Relaxed point defects in ScAl3Co2O8 (R-3m)

Each is one defect in a periodic cell, named by the atoms that it adds and removes. Nearby atoms may have rearranged, and its site needn't be the most stable one. Unless it was free, the lattice is the bulk crystal's, which may come from another functional.

One O vacancy (Al18Co12O47Sc6), relaxed in r2SCAN+U:
83
Lattice="8.6527 4.9956 0 0 -9.9913 0 2.8842 -18.3174 -9.8015" pbc="T T T"
Co 5.776 -19.985 -9.202
Co 8.66 -14.99 -9.204
Co 11.292 -19.841 -9.067
O 4.412 -24.079 -8.405
O 5.77 -21.792 -8.407
O 8.639 -21.672 -8.368
O 2.898 -21.623 -8.366
O 4.217 -19.064 -8.409
O 7.383 -19.097 -8.422
O 2.87 -16.759 -8.403
O 8.694 -16.826 -8.422
O 5.784 -16.66 -8.38
O 7.081 -14.101 -8.412
O 10.221 -14.084 -8.406
Al 4.33 -22.483 -7.361
Al 2.898 -19.968 -7.354
Al 4.327 -17.47 -7.366
Al 7.224 -17.491 -7.371
Al 5.756 -14.993 -7.367
Al 7.205 -12.508 -7.357
Al 10.1 -12.491 -7.362
Al 10.115 -17.448 -7.343
Al 8.634 -10.026 -7.345
O 8.694 -8.349 -6.372
O 2.893 -18.312 -6.337
O 5.789 -18.183 -6.321
O 4.453 -15.892 -6.306
O 7.106 -15.901 -6.321
O 10.22 -15.878 -6.301
O 5.768 -13.331 -6.34
O 2.877 -13.185 -6.317
O 8.657 -13.189 -6.308
O 4.211 -10.894 -6.305
O 7.326 -10.903 -6.304
O 9.975 -10.886 -6.319
Co 2.888 -14.989 -5.506
Co 8.651 -14.986 -5.498
Co 5.769 -9.989 -5.506
Sc 5.783 -16.656 -4.91
Sc 2.893 -11.652 -4.898
Sc 8.657 -11.67 -4.902
Co 5.768 -13.326 -4.3
Co 2.888 -8.324 -4.297
Co 8.663 -8.329 -4.304
O 2.885 -14.986 -3.476
O 1.564 -12.417 -3.505
O 4.205 -12.423 -3.505
O 7.331 -12.423 -3.513
O 2.886 -10.13 -3.502
O 8.656 -10.131 -3.519
O 5.768 -9.991 -3.48
O 1.323 -7.425 -3.502
O 4.454 -7.425 -3.509
O 7.1 -7.424 -3.51
O 5.772 -5.139 -3.507
O 8.653 -4.995 -3.469
Al 4.327 -10.822 -2.454
Al 7.219 -10.828 -2.459
Al 5.77 -8.327 -2.46
Al 4.328 -5.825 -2.455
Al 2.886 -3.333 -2.45
Al 1.439 -10.824 -2.449
Al 1.431 -5.832 -2.445
Al 7.215 -5.828 -2.45
Al 8.65 -3.318 -2.44
O 1.325 -9.227 -1.41
O 4.458 -9.233 -1.4
O 5.771 -6.663 -1.438
O 2.887 -6.524 -1.415
O 8.653 -6.519 -1.394
O 1.56 -4.23 -1.412
O 4.204 -4.234 -1.398
O 7.327 -4.231 -1.408
O 2.886 -1.664 -1.434
O 8.641 -1.657 -1.435
O 5.763 -1.529 -1.426
O 7.092 0.77 -1.428
Co 2.885 -8.324 -0.615
Co 5.772 -3.319 -0.601
Co 8.646 1.655 -0.601
Sc 0.001 -9.959 -0.003
Sc 2.857 -5.013 -0.006
Sc 5.809 -0.021 -0.021
